Relaxed structures: amorphous Co61B22Ta17

A learned potential made each cell by melting and quenching, and DFT then relaxed it at 0 K.

A cell of the glass, with its volume free (22 B, 61 Co and 17 Ta atoms), relaxed in r2SCAN:
100
Lattice="10.2288 0 0 0 10.2288 0 0 0 10.2288" pbc="T T T"
Co 8.381 0.072 0.398
Co 6.106 3.297 0.43
Co 7.436 6.436 0.395
B 0.302 10.163 0.394
Co 2.509 5.38 0.805
B 0.88 6.49 0.793
B 6.734 1.339 0.897
Co 4.842 1.035 1.319
Ta 0.445 4.026 1.385
Co 8.544 2.278 1.524
Co 9.325 6.198 1.533
Co 0.537 8.285 1.471
Co 3.443 3.237 1.62
Co 2.158 9.78 1.639
Co 3.401 7.571 1.672
Co 8.413 8.372 1.688
Co 1.044 1.635 1.803
Ta 5.028 5.519 1.818
Ta 5.993 8.713 1.839
Co 7.711 4.402 1.95
B 4.015 9.626 2.106
Co 9.754 0.084 2.365
Co 7.406 0.546 2.645
B 2.695 4.798 2.747
Co 1.302 6.272 2.751
Co 7.179 6.604 2.8
Ta 5.808 2.708 2.896
B 1.782 8.152 3.087
Ta 3.2 1.279 3.333
Co 1.615 3.143 3.611
Co 9.455 4.838 3.55
Co 5.343 0.109 3.808
B 0.661 1.352 3.88
B 7.123 4.755 3.854
Co 3.545 6.416 3.907
Ta 9.699 7.759 3.868
Co 3.421 8.871 3.857
Co 7.562 8.838 4.019
Co 4.017 3.957 4.07
Co 5.482 7.674 4.218
Co 1.127 9.702 4.216
Co 7.78 2.829 4.324
B 5.491 5.619 4.253
Co 9.053 0.734 4.439
B 6.946 1.024 4.565
Co 1.628 5.035 4.748
Co 7.58 6.427 5.034
Co 1.758 7.427 5.008
B 8.32 4.621 5.269
Ta 10.068 2.981 5.431
B 3.89 10.21 5.359
Co 2.189 1.379 5.532
Co 6.124 4.293 5.607
Co 9.967 5.918 5.612
B 2.254 3.309 5.803
Ta 5.001 2.072 5.897
Ta 6.383 9.421 6.021
Co 3.937 8.117 6.135
B 7.901 3.359 6.323
Ta 3.42 5.252 6.375
Co 2.011 9.424 6.406
Co 7.582 1.386 6.461
Ta 9.774 9.952 6.495
Co 8.648 7.81 6.628
Ta 5.879 6.49 6.759
Co 1.118 4.406 7.302
Ta 1.186 7.141 7.366
Co 3.279 2.934 7.549
Co 3.746 0.371 7.564
B 5.051 4.016 7.557
Ta 8.707 5.307 7.635
B 6.152 0.748 7.814
Ta 1.209 1.701 7.758
Co 9.162 2.593 7.815
Co 6.839 3.449 7.933
B 3.043 8.631 8.136
Co 5.234 8.802 8.087
Co 3.847 6.797 8.242
Co 7.841 9.701 8.218
Co 7.284 7.39 8.407
B 2.367 5.464 8.779
B 9.633 0.277 8.873
Co 5.074 2.066 8.926
Co 1.424 9.712 8.935
B 10.227 3.736 8.989
Co 6.095 5.329 9.086
Co 7.572 1.723 9.263
Co 0.377 5.639 9.347
Co 4.092 4.305 9.449
Ta 9.585 8.057 9.428
Co 1.868 3.579 9.565
Co 5.974 10.154 9.749
Co 2.074 7.489 9.784
Co 8.389 4.006 9.916
Co 10.119 1.916 9.987
Co 5.457 7.504 10.016
B 7.314 8.585 10.027
Ta 2.864 1.442 10.105
B 3.893 6.339 10.119
Co 3.758 9.254 10.106

A cell of the glass, with its volume free (22 B, 61 Co and 17 Ta atoms), relaxed in r2SCAN:
100
Lattice="10.2237 0 0 0 10.2237 0 0 0 10.2237" pbc="T T T"
Co 3.079 3.234 0.025
B 9.608 10.223 0.011
Ta 7.007 4.739 0.06
Co 7.325 7.398 0.24
B 3.543 9.607 0.517
Co 7.681 9.851 0.514
Ta 4.792 6.733 0.571
Co 1.269 9.66 0.577
Co 9.607 8.21 0.652
Co 9.257 1.706 1.043
Co 2.612 1.238 1.126
Co 6.947 2.373 1.16
B 8.468 6.184 1.257
Co 2.598 7.655 1.414
Ta 5.009 0.97 1.504
Co 5.02 4.04 1.645
B 6.512 8.454 1.607
Co 2.862 5.148 1.669
Co 8.663 4.133 1.868
B 3.399 2.936 2.026
Ta 0.438 6.107 1.952
B 9.234 10.013 2.002
Ta 1.039 3.151 2.076
Co 4.778 8.789 2.283
Co 6.73 5.838 2.391
Co 8.312 7.85 2.537
B 6.75 3.733 2.606
Co 2.685 9.695 2.557
Co 0.63 8.562 2.683
Co 7.051 10.16 2.78
Co 0.627 0.82 2.907
B 8.617 5.789 2.991
Co 4.463 6.276 3.088
B 2.372 6.732 3.192
Ta 8.531 1.97 3.348
Co 3.336 1.513 3.517
Co 3.473 3.963 3.72
B 1.734 5.093 3.676
B 5.149 0.054 3.794
Co 5.914 2.172 3.757
Co 10.083 4.426 3.8
Ta 6.334 8.05 4.101
Co 7.849 4.249 4.208
Co 3.561 8.16 4.191
Ta 9.093 9.365 4.391
Co 9.066 6.713 4.635
Co 1.055 7.366 4.73
Ta 5.598 4.665 4.761
Ta 1.88 9.902 4.877
B 4.254 2.587 4.953
Co 6.92 0.356 5.204
Ta 1.607 2.964 5.179
Co 9.896 1.408 5.336
B 0.801 5.378 5.307
Ta 3.07 5.944 5.414
Co 4.83 9.664 5.79
Co 9.536 4.239 6.047
Co 5.287 6.978 6.01
Co 3.307 1.246 6.08
Co 7.489 5.724 6.123
B 3.457 8.212 6.177
Ta 7.682 2.646 6.343
Co 7.711 8.257 6.336
Co 3.687 3.72 6.504
Co 5.399 2.008 6.599
Co 0.212 9 6.592
B 1.182 1.049 6.716
Co 8.712 0.243 6.905
Co 1.547 4.719 7.133
Ta 9.742 6.591 7.148
Co 1.944 7.331 7.204
Co 5.897 4.44 7.349
Co 2.595 9.717 7.46
Co 10.186 2.554 7.656
Co 3.843 6.095 7.846
Co 4.673 8.417 7.88
Co 2.406 2.053 8.029
Ta 6.485 10.207 7.967
Co 8.264 4.317 8.196
Ta 6.689 6.875 8.223
B 4.422 2.85 8.296
Co 0.489 0.182 8.445
B 3.027 4.103 8.366
B 0 4.672 8.359
Co 8.645 8.741 8.661
Co 6.467 2.534 8.801
B 1.359 3.572 8.933
Co 8.49 1.158 8.979
Co 0.715 8.122 9.025
Co 4.331 0.988 9.193
B 2.43 0.351 9.384
Co 4.729 4.679 9.385
Co 3.021 8.232 9.377
Ta 1.885 5.809 9.595
Co 9.346 6.206 9.602
Co 0.895 1.832 9.94
B 8.244 2.853 9.861
Co 9.938 3.881 10.14
Co 5.447 9.062 10.081
B 5.148 2.837 10.208

A cell of the glass, with its volume free (22 B, 61 Co and 17 Ta atoms), relaxed in r2SCAN:
100
Lattice="10.2438 0 0 0 10.2438 0 0 0 10.2438" pbc="T T T"
B 8.154 3.785 0.179
B 4.147 0.043 0.318
Ta 0.009 2.496 0.556
B 4.696 3.442 0.663
B 7.019 8.369 0.803
B 8.665 0.823 0.85
Co 5.413 1.551 0.899
Co 4.946 5.452 0.943
Co 0.885 6.96 0.971
Co 9.453 5.038 1.11
Co 8.671 7.371 1.149
Co 2.77 9.015 1.278
Co 7.494 2.323 1.406
Ta 2.566 3.862 1.514
B 4.326 7.656 1.505
Ta 0.077 9.599 1.539
Co 7.11 4.643 1.8
Co 5.253 9.405 1.809
Co 7.643 9.75 2.106
Co 2.927 6.555 2.183
Ta 3.737 1.164 2.649
Co 1.268 1.437 2.609
Co 5.31 3.36 2.572
B 9.902 6.708 2.573
Ta 6.3 7.06 2.577
Co 9.096 1.252 2.814
Co 10.124 3.418 2.917
Co 1.067 5.361 3.045
B 1.992 9.853 3.025
Co 1.193 7.925 3.098
Co 6.228 1.115 3.296
Co 8.542 5.498 3.341
Co 8.802 8.267 3.429
Ta 3.644 8.474 3.857
Ta 3.776 5.151 3.96
Ta 7.791 3.016 4.062
Co 2.233 3.163 4.059
Co 0.242 9.865 4.057
Co 6.251 5.037 4.211
Co 6.094 9.224 4.324
B 1.846 6.577 4.443
B 4.73 0.611 4.732
Co 10.013 6.675 4.718
Ta 8.277 0.126 4.941
Co 0 1.897 4.89
Co 4.846 2.813 4.855
Ta 2.338 0.734 5.206
Ta 7.589 7.154 5.265
Co 5.175 7.271 5.315
Ta 0.303 4.281 5.42
Co 1.462 8.403 5.461
Co 8.194 4.887 5.845
B 6.511 3.66 5.86
B 0.108 0.04 6.025
Co 6.329 1.18 5.952
Co 2.986 6.397 6.001
B 1 6.557 6.239
B 4.316 1.466 6.37
Co 5.102 5.135 6.356
Co 4.592 9.682 6.392
Ta 3.007 3.531 6.565
Co 9.552 8.268 6.579
B 2.965 8.726 6.607
Co 8.175 2.606 6.747
B 9.605 6.136 6.756
Co 6.808 8.866 6.876
B 6.909 4.534 7.415
Co 8.595 0.15 7.483
Ta 0.299 1.93 7.53
Co 5.471 3.004 7.464
Co 4.429 7.505 7.586
Co 1.174 9.792 7.603
Co 2.831 1.303 7.712
Co 1.389 5.114 7.664
B 3.574 5.628 7.729
Co 7.755 6.438 7.655
Co 1.846 7.526 7.811
B 6.991 1.429 7.864
Co 5.112 0.842 8.322
B 5.366 9.102 8.339
Ta 9.154 4.397 8.416
B 6.331 7.531 8.358
B 9.79 8.792 8.452
Co 5.524 5.649 8.666
Co 9.948 6.773 8.945
Co 3.383 9.348 8.874
Co 1.719 3.066 9.096
Co 8.333 2.098 9.206
Co 8.009 8.295 9.201
Co 3.69 4.29 9.279
Co 9.762 0.183 9.52
Co 6.267 3.556 9.666
Co 1.16 8.625 9.713
Co 3.667 1.989 9.797
Ta 6.866 0.102 9.865
Ta 3.107 6.717 9.859
Co 1.088 5.026 10.005
Co 5.392 7.935 10.031
Co 1.823 0.689 10.057
Co 7.386 5.915 10.059

A cell of the glass, with its volume free (22 B, 61 Co and 17 Ta atoms), relaxed in r2SCAN:
100
Lattice="10.2312 0 0 0 10.2312 0 0 0 10.2312" pbc="T T T"
B 9.592 2.976 0.069
Co 3.608 8.009 0.107
Co 6.673 8.748 0.253
Co 9.083 1.026 0.542
Ta 1.96 0.067 0.654
Ta 5.314 2.636 0.757
B 6.574 4.578 0.879
Ta 0.464 4.772 1.046
Co 1.339 7.889 1.071
B 4.967 9.011 1.216
Co 2.717 5.815 1.315
Ta 5.343 6.552 1.34
Co 6.785 0.742 1.402
Co 2.774 2.271 1.605
Co 9.552 6.99 1.601
B 7.598 7.615 1.564
Co 0.459 2.107 1.866
Ta 8.184 3.311 1.934
Co 7.643 5.71 2.083
Co 8.372 9.44 2.105
B 3.895 4.235 2.155
Co 4.444 0.398 2.251
Ta 3.228 8.349 2.63
B 6.272 2.337 2.837
Co 5.798 4.33 2.822
Co 6.161 8.769 2.786
B 9.348 5.413 2.971
Ta 0.36 9.235 3.098
Co 8.641 1.278 3.166
Co 2.214 4.065 3.211
Co 2.2 0.519 3.39
Co 4.308 2.394 3.413
Co 3.864 6.057 3.431
Ta 1.194 6.284 3.528
Co 8.437 7.457 3.593
B 1.331 2.34 3.662
Co 9.936 3.607 3.726
Co 6.37 0.762 3.89
B 7.965 4.768 3.92
Co 6.269 6.51 3.883
Co 7.092 3.031 4.583
Co 8.175 9.584 4.601
B 6.429 8.498 4.713
Co 0.007 1.291 4.841
Ta 4.317 10.06 4.81
Co 2.409 8.014 4.875
Ta 4.171 4.286 5.016
Co 9.466 5.704 5.052
B 8.074 1.382 5.188
Co 2.614 2.134 5.172
Co 10.107 8.041 5.261
Co 1.302 4.036 5.521
Co 7.069 5.283 5.654
Ta 4.687 7.173 5.704
Co 5.016 2.049 5.791
B 6.51 0.528 5.882
Co 7.837 7.527 5.92
Ta 9.134 3.452 6.246
Ta 1.419 9.88 6.192
B 6.12 3.645 6.374
B 3.36 1.073 6.628
Ta 1.328 6.248 6.663
Co 6.157 8.953 6.689
Co 3.54 9.018 6.935
Ta 8.727 0.017 7.025
Co 7.153 2.038 7.004
Co 0.944 1.968 7.079
Co 5.075 5.222 7.12
Co 8.976 6.09 7.33
Co 2.979 3.191 7.498
B 0.947 3.942 7.535
B 6.79 6.419 7.472
Co 10.044 8.271 7.557
Co 5.121 0.603 7.662
Co 7.296 4.401 7.875
Co 3.265 6.83 8.03
Co 5.263 2.918 8.322
Co 7.72 8.173 8.306
B 3.76 4.826 8.437
Co 2.762 0.657 8.457
Co 9.149 2.029 8.516
Co 5.433 7.365 8.674
B 5.953 9.298 8.703
Co 0.412 0.303 8.761
Co 9.683 4.35 8.847
Co 1.766 8.564 8.784
B 3.905 9.14 8.778
Co 1.811 4.993 8.971
Co 7.053 0.777 9.16
Co 0.095 6.663 9.345
Co 1.287 2.561 9.517
Co 5.536 4.958 9.503
Co 7.478 3.158 9.749
B 3.767 5.983 9.799
Ta 7.825 6.134 9.819
B 2.081 6.79 9.797
B 3.317 1.883 9.863
Co 4.695 0.194 10.062
Ta 9.397 8.859 10.112
Co 3.402 3.869 10.225
